Relaxed structures: P4mm PbTiO3(100) on Amm2 BaTiO3(100)

1 cell of PbTiO3(100) on 1 of BaTiO3(100), with [001] along [011]; the film is strained by +3.0% and −2.9% in the plane and −0.1% along its normal. The learned potential PET-MAD placed the film on the substrate, for up to three pairs of terminations. DFT then relaxed up to 6 Å on each side of the interface, with the rest of the substrate held and the rest of the film rigid, and the same atoms of each slab alone.

The strained slab of P4mm PbTiO3(100) alone (15 O, 5 Pb and 5 Ti atoms), relaxed in r2SCAN+rVV10:
25
Lattice="4.0134 0 0 0.0106 4.0134 0 0 0 30.72" pbc="T T F"
O 0.131 1.977 6.652
O 2.126 3.966 6.654
Ti 1.949 2.145 6.776
Pb 3.908 0.176 8.423
O 2.128 1.971 8.577
O 0.111 1.982 10.532
O 2.123 3.988 10.535
Ti 1.923 2.167 10.563
Pb 3.827 0.228 12.465
O 2.163 1.952 12.467
O 0.117 1.931 14.416
Ti 1.934 2.161 14.41
O 2.146 3.983 14.413
Pb 3.827 0.228 16.357
O 2.163 1.952 16.359
O 0.117 1.931 18.308
Ti 1.934 2.161 18.302
O 2.146 3.983 18.305
Pb 3.838 0.257 20.198
O 2.161 1.937 20.23
O 0.104 1.912 22.212
Ti 1.942 2.151 22.237
O 2.183 3.991 22.213
Pb 3.739 0.341 24.015
O 2.16 1.939 24.074

The interface (5 Ba, 30 O, 5 Pb and 10 Ti atoms), relaxed in r2SCAN+rVV10:
50
Lattice="4.0134 0 0 0.0106 4.0134 0 0 0 50.4" pbc="T T F"
O 2.067 2.065 6.553
Ba 0.015 4.011 6.601
Ti 1.984 1.973 8.445
O 2.048 0.068 8.46
O 0.071 2.046 8.46
Ba 0.006 0.003 10.497
O 2.067 2.062 10.488
O 2.055 0.081 12.458
Ti 1.97 1.965 12.458
O 0.087 2.055 12.458
Ba 0.005 0.005 14.444
O 2.067 2.062 14.444
O 2.055 0.081 16.43
Ti 1.97 1.965 16.43
O 0.087 2.055 16.43
Ba 0.005 0.005 18.416
O 2.067 2.062 18.416
O 2.057 0.095 20.391
Ti 1.965 1.948 20.396
O 0.093 2.057 20.41
O 2.061 2.081 22.381
Ba 0.029 3.998 22.408
O 2.038 0.134 24.231
Ti 2.034 1.872 24.336
O 0.042 2.123 24.51
O 2.061 2.205 26.301
Ti 4.014 2.478 26.481
O 0.052 0.204 26.608
Pb 1.851 0.454 28.354
O 0.151 2.199 28.386
O 0.132 0.223 30.331
O 2.128 2.224 30.316
Ti 3.948 2.402 30.33
Pb 1.832 0.473 32.259
O 0.168 2.197 32.261
O 0.141 0.214 34.207
O 2.136 2.176 34.209
Ti 3.953 2.406 34.203
Pb 1.832 0.473 36.15
O 0.168 2.197 36.153
O 0.141 0.214 38.099
O 2.136 2.176 38.101
Ti 3.953 2.406 38.095
Pb 1.843 0.502 39.992
O 0.166 2.182 40.023
O 0.178 0.223 42.007
O 2.123 2.157 42.005
Ti 3.961 2.396 42.031
Pb 1.745 0.586 43.808
O 0.166 2.184 43.868

The interface (5 Ba, 30 O, 5 Pb and 10 Ti atoms), relaxed in r2SCAN+rVV10:
50
Lattice="4.0134 0 0 0.0106 4.0134 0 0 0 50.4" pbc="T T F"
O 2.067 2.065 6.596
Ba 0.015 4.011 6.644
O 2.048 0.068 8.503
O 0.071 2.046 8.503
Ti 1.984 1.973 8.488
Ba 0.006 0.003 10.54
O 2.067 2.062 10.531
O 2.055 0.081 12.501
Ti 1.97 1.965 12.501
O 0.087 2.055 12.501
Ba 0.005 0.005 14.487
O 2.067 2.062 14.487
O 2.055 0.081 16.473
Ti 1.97 1.965 16.473
O 0.087 2.055 16.473
Ba 0.005 0.005 18.459
O 2.067 2.062 18.459
O 2.057 0.088 20.443
Ti 1.96 1.961 20.444
O 0.097 2.058 20.444
Ba 0.001 0.036 22.431
O 2.073 2.042 22.427
O 0.106 2.002 24.408
Ti 1.941 2.132 24.41
O 2.098 3.993 24.418
Pb 3.83 0.202 26.354
O 2.152 1.959 26.35
O 0.105 1.974 28.288
Ti 1.927 2.152 28.285
O 2.134 3.992 28.285
Pb 3.841 0.229 30.227
O 2.147 1.949 30.224
O 0.107 1.958 32.161
Ti 1.93 2.166 32.158
O 2.165 3.982 32.164
Pb 3.857 0.267 34.105
O 2.138 1.936 34.107
Ti 1.93 2.166 36.05
O 0.107 1.958 36.053
O 2.165 3.982 36.056
Pb 3.857 0.267 37.997
O 2.138 1.936 37.999
O 0.105 1.972 39.925
Ti 1.928 2.174 39.904
O 2.122 3.982 39.928
O 2.121 1.967 41.883
Pb 3.9 0.201 42.031
Ti 1.939 2.157 43.687
O 0.119 1.984 43.819
O 2.11 3.969 43.819

The strained slab of P4mm PbTiO3(100) alone (15 O, 5 Pb and 5 Ti atoms), relaxed in r2SCAN+rVV10:
25
Lattice="4.0134 0 0 0.0106 4.0134 0 0 0 30.72" pbc="T T F"
O 2.152 1.939 6.646
Pb 3.752 0.351 6.704
O 0.103 1.916 8.504
Ti 1.949 2.152 8.479
O 2.188 3.993 8.508
Pb 3.839 0.252 10.522
O 2.16 1.938 10.489
O 0.118 1.956 12.417
Ti 1.94 2.164 12.413
O 2.175 3.98 12.419
Pb 3.868 0.266 14.361
O 2.148 1.935 14.363
O 0.118 1.956 16.309
Ti 1.94 2.164 16.305
O 2.175 3.98 16.311
Pb 3.868 0.266 18.252
O 2.148 1.935 18.255
O 0.116 1.971 20.181
Ti 1.939 2.173 20.16
O 2.132 3.981 20.183
O 2.132 1.966 22.138
Pb 3.911 0.2 22.287
Ti 1.95 2.156 23.942
O 0.13 1.983 24.075
O 2.121 3.968 24.075
